Relaxed structures from a DFT study of these cases:
- Mo (Im-3m)
- pseudomorphic Mo on Au(110)

They can include metastable forms and reference structures, such as a clean host or a free molecule. Learned potentials proposed many of the starting structures, and made any amorphous part.

Whole layers (Au11Mo, net moment 0.4 μB), relaxed in PBEsol with the first 3 atoms held:
12
Lattice="2.8872 0 0 0 4.0832 0 0 0 36.3441" pbc="T T F"
Au 0 0 1.992
Au 1.444 2.042 3.435
Au 0 0 4.879
Au 1.444 2.042 6.32
Au 0 0 7.768
Au 1.444 2.042 9.207
Au 0 0 10.656
Au 1.444 2.042 12.097
Au 0 0 13.554
Au 1.444 2.042 14.979
Au 0 0 16.662
Mo 1.444 2.042 17.655

Whole layers (Au11Mo, net moment 0.4 μB), relaxed in rev-vdW-DF2 with the first 3 atoms held:
12
Lattice="2.9225 0 0 0 4.133 0 0 0 36.7876" pbc="T T F"
Au 0 0 2.016
Au 1.461 2.067 3.477
Au 0 0 4.938
Au 1.461 2.067 6.4
Au 0 0 7.863
Au 1.461 2.067 9.323
Au 0 0 10.788
Au 1.461 2.067 12.25
Au 0 0 13.721
Au 1.461 2.067 15.166
Au 0 0 16.884
Mo 1.461 2.067 17.864

Whole layers (Au11Mo, net moment 0.9 μB), relaxed in RPBE with the first 3 atoms held:
12
Lattice="2.9686 0 0 0 4.1982 0 0 0 37.368" pbc="T T F"
Au 0 0 2.048
Au 1.484 2.099 3.532
Au 0 0 5.016
Au 1.484 2.099 6.504
Au 0 0 7.991
Au 1.484 2.099 9.477
Au 0 0 10.965
Au 1.484 2.099 12.456
Au 0 0 13.945
Au 1.484 2.099 15.428
Au 0 0 17.204
Mo 1.484 2.099 18.164

Whole layers (Au11Mo, net moment 2.6 μB), relaxed in r2SCAN+rVV10 with the first 3 atoms held:
12
Lattice="2.8996 0 0 0 4.1007 0 0 0 36.5" pbc="T T F"
Au 0 0 2
Au 1.45 2.05 3.45
Au 0 0 4.9
Au 1.45 2.05 6.351
Au 0 0 7.809
Au 1.45 2.051 9.256
Au 0 0.001 10.715
Au 1.45 2.051 12.162
Au 0 0.001 13.633
Au 1.45 2.051 15.06
Au 0 0.001 16.695
Mo 1.45 2.052 17.84

Whole layers (Au11Mo2), relaxed in r2SCAN+rVV10 with the first 3 atoms held:
13
Lattice="2.8996 0 0 0 4.1007 0 0 0 36.5" pbc="T T F"
Au 0 0 2
Au 1.45 2.05 3.45
Au 0 0 4.9
Au 1.45 2.048 6.348
Au 0 4.096 7.807
Au 1.45 2.042 9.249
Au 0 4.09 10.71
Au 1.45 2.042 12.155
Au 0 4.094 13.611
Au 1.45 2.023 15.079
Au 0 4.026 16.506
Mo 1.45 1.897 18.053
Mo 0 0.359 19.176

Whole layers (Au11Mo2), relaxed in r2SCAN+rVV10 with the first 3 atoms held:
13
Lattice="2.8996 0 0 0 4.1007 0 0 0 36.5" pbc="T T F"
Au 0 0 2
Au 1.45 2.05 3.45
Au 0 0 4.9
Au 1.45 2.05 6.349
Au 0 0 7.808
Au 1.45 2.05 9.248
Au 2.897 4.1 10.71
Au 1.444 2.049 12.156
Au 2.891 4.099 13.609
Au 1.425 2.049 15.078
Au 2.841 4.099 16.509
Mo 1.312 2.048 17.994
Mo 0.451 4.096 19.18

Whole layers (Au11Mo2), relaxed in PBEsol with the first 3 atoms held:
13
Lattice="2.8872 0 0 0 4.0832 0 0 0 36.3441" pbc="T T F"
Au 0 0 1.992
Au 1.444 2.042 3.435
Au 0 0 4.879
Au 1.444 2.041 6.318
Au 0.002 0 7.771
Au 1.447 2.041 9.204
Au 0.001 4.082 10.659
Au 1.442 2.041 12.097
Au 2.883 4.082 13.544
Au 1.425 2.04 15.003
Au 2.839 4.082 16.433
Mo 1.316 2.04 17.904
Mo 0.447 4.08 19.084

Whole layers (Au11Mo2), relaxed in rev-vdW-DF2 with the first 3 atoms held:
13
Lattice="2.9225 0 0 0 4.133 0 0 0 36.7876" pbc="T T F"
Au 0 0 2.016
Au 1.461 2.067 3.477
Au 0 0 4.938
Au 1.461 2.067 6.397
Au 2.922 0 7.867
Au 1.46 2.067 9.318
Au 2.917 0 10.79
Au 1.452 2.067 12.248
Au 2.91 0 13.711
Au 1.432 2.067 15.192
Au 2.86 0.001 16.632
Mo 1.32 2.067 18.118
Mo 0.459 4.132 19.297

Whole layers (Au11Mo2), relaxed in RPBE with the first 3 atoms held:
13
Lattice="2.9686 0 0 0 4.1982 0 0 0 37.368" pbc="T T F"
Au 0 0 2.048
Au 1.484 2.099 3.532
Au 0 0 5.016
Au 1.486 2.099 6.5
Au 0.003 0.001 7.992
Au 1.487 2.1 9.467
Au 0.001 0 10.962
Au 1.483 2.098 12.445
Au 2.965 0.001 13.929
Au 1.465 2.107 15.44
Au 2.914 0.017 16.896
Mo 1.344 2.127 18.411
Mo 0.47 4.111 19.573

Whole layers (Au11Mo2, net moment 0.6 μB), relaxed in r2SCAN+rVV10 with the first 3 atoms held:
13
Lattice="2.8996 0 0 0 4.1007 0 0 0 36.5" pbc="T T F"
Au 0 0 2
Au 1.45 2.05 3.45
Au 0 0 4.9
Au 1.45 2.05 6.349
Au 0 0 7.807
Au 1.45 2.05 9.249
Au 0 0 10.708
Au 1.45 2.05 12.16
Au 0 0 13.605
Au 1.45 2.05 15.09
Au 0 0 16.49
Mo 1.45 2.05 18.087
Mo 0 0 19.14

Whole layers (Au11Mo2, net moment 1 μB), relaxed in r2SCAN+rVV10 with the first 3 atoms held:
13
Lattice="2.8996 0 0 0 4.1007 0 0 0 36.5" pbc="T T F"
Au 0 0 2
Au 1.45 2.05 3.45
Au 0 0 4.9
Au 1.45 2.05 6.352
Au 0 0 7.81
Au 1.45 2.05 9.256
Au 0 0 10.716
Au 1.45 2.05 12.164
Au 0 0 13.624
Au 1.45 2.05 15.077
Au 0 0 16.572
Mo 1.45 2.05 17.898
Mo 1.45 0 19.218

Whole layers (Au11Mo2), relaxed in r2SCAN+rVV10 with the first 3 atoms held:
13
Lattice="2.8996 0 0 0 4.1007 0 0 0 36.5" pbc="T T F"
Au 0 0 2
Au 1.45 2.05 3.45
Au 0 0 4.9
Au 1.45 2.05 6.35
Au 0 0 7.814
Au 1.45 2.05 9.256
Au 0 0 10.723
Au 1.45 2.05 12.171
Au 0 0 13.617
Au 1.45 2.05 15.117
Au 0 0 16.482
Mo 0 2.05 18.447
Mo 1.45 0 18.877

Whole layers (Au11Mo2, net moment 1.2 μB), relaxed in r2SCAN+rVV10 with the first 3 atoms held:
13
Lattice="2.8996 0 0 0 4.1007 0 0 0 36.5" pbc="T T F"
Au 0 0 2
Au 1.45 2.05 3.45
Au 0 0 4.9
Au 1.45 2.05 6.35
Au 0 0 7.806
Au 1.45 2.05 9.254
Au 0 0 10.705
Au 1.45 2.05 12.171
Au 0 0 13.584
Au 1.45 2.05 15.136
Au 0 0 16.423
Mo 0 2.05 18.169
Mo 0 0 19.459

Whole layers (Au11Mo3), relaxed in PBEsol with the first 3 atoms held:
14
Lattice="2.8872 0 0 0 4.0832 0 0 0 36.3441" pbc="T T F"
Au 0 0 1.991
Au 1.444 2.042 3.435
Au 0 0 4.879
Au 1.445 2.042 6.318
Au 0.002 0 7.772
Au 1.447 2.042 9.206
Au 0.004 0 10.662
Au 1.45 2.042 12.098
Au 0.015 0 13.553
Au 1.477 2.042 15.01
Au 0.011 0 16.453
Mo 1.396 2.042 17.945
Mo 0.352 0 19.205
Mo 2.213 2.042 20.22

Whole layers (Au11Mo3), relaxed in rev-vdW-DF2 with the first 3 atoms held:
14
Lattice="2.9225 0 0 0 4.133 0 0 0 36.7876" pbc="T T F"
Au 0 0 2.016
Au 1.461 2.067 3.477
Au 0 0 4.938
Au 1.46 2.067 6.397
Au 2.921 0 7.868
Au 1.458 2.067 9.322
Au 2.918 0 10.794
Au 1.457 2.067 12.25
Au 0.003 0 13.723
Au 1.482 2.067 15.199
Au 2.912 0 16.659
Mo 1.395 2.067 18.161
Mo 0.344 0 19.422
Mo 2.224 2.067 20.432

Whole layers (Au11Mo3), relaxed in RPBE with the first 3 atoms held:
14
Lattice="2.9686 0 0 0 4.1982 0 0 0 37.368" pbc="T T F"
Au 0 0 2.048
Au 1.484 2.099 3.532
Au 0 0 5.016
Au 1.485 2.099 6.5
Au 0.001 0 7.994
Au 1.485 2.099 9.472
Au 2.968 0 10.969
Au 1.484 2.099 12.448
Au 0.007 0 13.946
Au 1.512 2.099 15.448
Au 2.957 0 16.933
Mo 1.42 2.099 18.461
Mo 0.36 0 19.713
Mo 2.265 2.099 20.713

Whole layers (Au11Mo3), relaxed in r2SCAN+rVV10 with the first 3 atoms held:
14
Lattice="2.8996 0 0 0 4.1007 0 0 0 36.5" pbc="T T F"
Au 0 0 2
Au 1.45 2.05 3.45
Au 0 0 4.9
Au 1.45 2.05 6.349
Au 0 0 7.813
Au 1.45 2.05 9.253
Au 0 0 10.719
Au 1.45 2.05 12.16
Au 0.001 0 13.625
Au 1.452 2.05 15.086
Au 0.005 0 16.541
Mo 1.455 2.05 18.099
Mo 2.899 0 19.336
Mo 1.444 2.05 20.411

Whole layers (Au11Mo3), relaxed in r2SCAN+rVV10 with the first 3 atoms held:
14
Lattice="2.8996 0 0 0 4.1007 0 0 0 36.5" pbc="T T F"
Au 0 0 2
Au 1.45 2.05 3.45
Au 0 0 4.9
Au 1.45 2.05 6.351
Au 0 0 7.803
Au 1.45 2.05 9.254
Au 0 0 10.701
Au 1.45 2.05 12.161
Au 0 0 13.599
Au 1.45 2.05 15.09
Au 0 0 16.488
Mo 1.45 2.05 18.075
Mo 0 0 19.199
Mo 0 2.05 20.484

Whole layers (Au11Mo3), relaxed in r2SCAN+rVV10 with the first 3 atoms held:
14
Lattice="2.8996 0 0 0 4.1007 0 0 0 36.5" pbc="T T F"
Au 0 0 2
Au 1.45 2.05 3.45
Au 0 0 4.9
Au 1.45 2.05 6.35
Au 0 0 7.81
Au 1.45 2.05 9.25
Au 0 0 10.719
Au 1.45 2.05 12.153
Au 0 4.1 13.632
Au 1.45 2.05 15.067
Au 0 0 16.636
Mo 1.45 2.05 17.869
Mo 1.45 4.1 19.537
Mo 0 2.05 20.121

Whole layers (Au11Mo3, net moment 0.6 μB), relaxed in r2SCAN+rVV10 with the first 3 atoms held:
14
Lattice="2.8996 0 0 0 4.1007 0 0 0 36.5" pbc="T T F"
Au 0 0 2
Au 1.45 2.05 3.45
Au 0 0 4.9
Au 1.45 2.05 6.35
Au 0 0 7.81
Au 1.45 2.05 9.253
Au 0 0 10.718
Au 1.45 2.051 12.161
Au 0 0 13.636
Au 1.45 2.051 15.073
Au 0 0 16.626
Mo 1.45 2.051 17.909
Mo 1.45 0 19.3
Mo 1.45 2.051 20.567

Whole layers (Au11Mo3), relaxed in r2SCAN+rVV10 with the first 3 atoms held:
14
Lattice="2.8996 0 0 0 4.1007 0 0 0 36.5" pbc="T T F"
Au 0 0 2
Au 1.45 2.05 3.45
Au 0 0 4.9
Au 1.45 2.05 6.35
Au 0 0 7.812
Au 1.45 2.05 9.257
Au 0 0 10.717
Au 1.45 2.05 12.171
Au 0 0 13.608
Au 1.45 2.05 15.119
Au 0 0 16.497
Mo 0 2.05 18.23
Mo 1.45 0 19.282
Mo 0 2.05 20.487

Whole layers (Au11Mo3, net moment 0.4 μB), relaxed in r2SCAN+rVV10 with the first 3 atoms held:
14
Lattice="2.8996 0 0 0 4.1007 0 0 0 36.5" pbc="T T F"
Au 0 0 2
Au 1.45 2.05 3.45
Au 0 0 4.9
Au 1.45 2.05 6.348
Au 0 4.1 7.804
Au 1.45 2.049 9.248
Au 0 4.099 10.704
Au 1.45 2.049 12.157
Au 0 4.099 13.589
Au 1.45 2.048 15.103
Au 0 4.098 16.455
Mo 0 2.047 18.287
Mo 1.45 4.098 19.013
Mo 1.45 2.047 20.458

Whole layers (Au11Mo3), relaxed in r2SCAN+rVV10 with the first 3 atoms held:
14
Lattice="2.8996 0 0 0 4.1007 0 0 0 36.5" pbc="T T F"
Au 0 0 2
Au 1.45 2.05 3.45
Au 0 0 4.9
Au 1.45 2.05 6.348
Au 0 0 7.81
Au 1.45 2.05 9.254
Au 0 0 10.715
Au 1.45 2.05 12.167
Au 0 4.1 13.602
Au 1.45 2.05 15.122
Au 0 4.1 16.469
Mo 0 2.05 18.115
Mo 0 4.1 19.897
Mo 1.45 2.05 20.309

Whole layers (Au11Mo3, net moment 0.5 μB), relaxed in r2SCAN+rVV10 with the first 3 atoms held:
14
Lattice="2.8996 0 0 0 4.1007 0 0 0 36.5" pbc="T T F"
Au 0 0 2
Au 1.45 2.05 3.45
Au 0 0 4.9
Au 1.45 2.05 6.349
Au 0 0 7.809
Au 1.45 2.05 9.255
Au 0 0 10.709
Au 1.45 2.05 12.171
Au 0 0 13.592
Au 1.45 2.05 15.123
Au 0 0 16.445
Mo 0 2.05 18.146
Mo 0 0 19.516
Mo 0 2.05 20.806

Whole layers (Au11Mo3), relaxed in r2SCAN+rVV10 with the first 3 atoms held:
14
Lattice="2.8996 0 0 0 4.1007 0 0 0 36.5" pbc="T T F"
Au 0 0 2
Au 1.45 2.05 3.45
Au 0 0 4.9
Au 1.45 2.05 6.348
Au 0 0 7.809
Au 1.449 2.051 9.252
Au 2.898 0.001 10.714
Au 1.45 2.051 12.159
Au 0.008 0.001 13.62
Au 1.479 2.052 15.084
Au 0.007 0.001 16.533
Mo 1.409 2.052 18.041
Mo 0.368 0.002 19.293
Mo 2.228 2.053 20.315

Whole layers (Au11Mo, net moment 0.4 μB), relaxed in r2SCAN+rVV10 with the first 3 atoms held:
12
Lattice="2.8996 0 0 0 4.1007 0 0 0 36.5" pbc="T T F"
Au 0 0 2
Au 1.45 2.05 3.45
Au 0 0 4.9
Au 1.45 2.05 6.343
Au 0 0 7.804
Au 1.45 2.05 9.238
Au 0 0 10.711
Au 1.45 2.05 12.134
Au 0 0 13.633
Au 1.45 2.05 15.051
Mo 0 0 16.505
Au 1.45 2.05 17.825

Whole layers (Au11Mo), relaxed in PBEsol with the first 3 atoms held:
12
Lattice="2.8872 0 0 0 4.0832 0 0 0 36.3441" pbc="T T F"
Au 0 0 1.992
Au 1.444 2.042 3.435
Au 0 0 4.879
Au 1.444 2.042 6.314
Au 0 0 7.767
Au 1.444 2.042 9.196
Au 0 0 10.659
Au 1.444 2.042 12.076
Au 0 0 13.57
Au 1.444 2.042 14.973
Mo 0 0 16.417
Au 1.444 2.042 17.723

Whole layers (Au11Mo), relaxed in rev-vdW-DF2 with the first 3 atoms held:
12
Lattice="2.9225 0 0 0 4.133 0 0 0 36.7876" pbc="T T F"
Au 0 0 2.016
Au 1.461 2.067 3.477
Au 0 0 4.938
Au 1.461 2.067 6.393
Au 0 0 7.867
Au 1.461 2.067 9.312
Au 0 0 10.797
Au 1.461 2.067 12.231
Au 0 0 13.747
Au 1.461 2.067 15.17
Mo 0 0 16.614
Au 1.461 2.067 17.948

Whole layers (Au11Mo), relaxed in RPBE with the first 3 atoms held:
12
Lattice="2.9686 0 0 0 4.1982 0 0 0 37.368" pbc="T T F"
Au 0 0 2.048
Au 1.484 2.099 3.532
Au 0 0 5.016
Au 1.484 2.099 6.495
Au 0 0 7.993
Au 1.484 2.099 9.459
Au 0 0 10.973
Au 1.484 2.099 12.423
Au 0 0 13.975
Au 1.484 2.099 15.413
Mo 0 0 16.865
Au 1.484 2.099 18.22
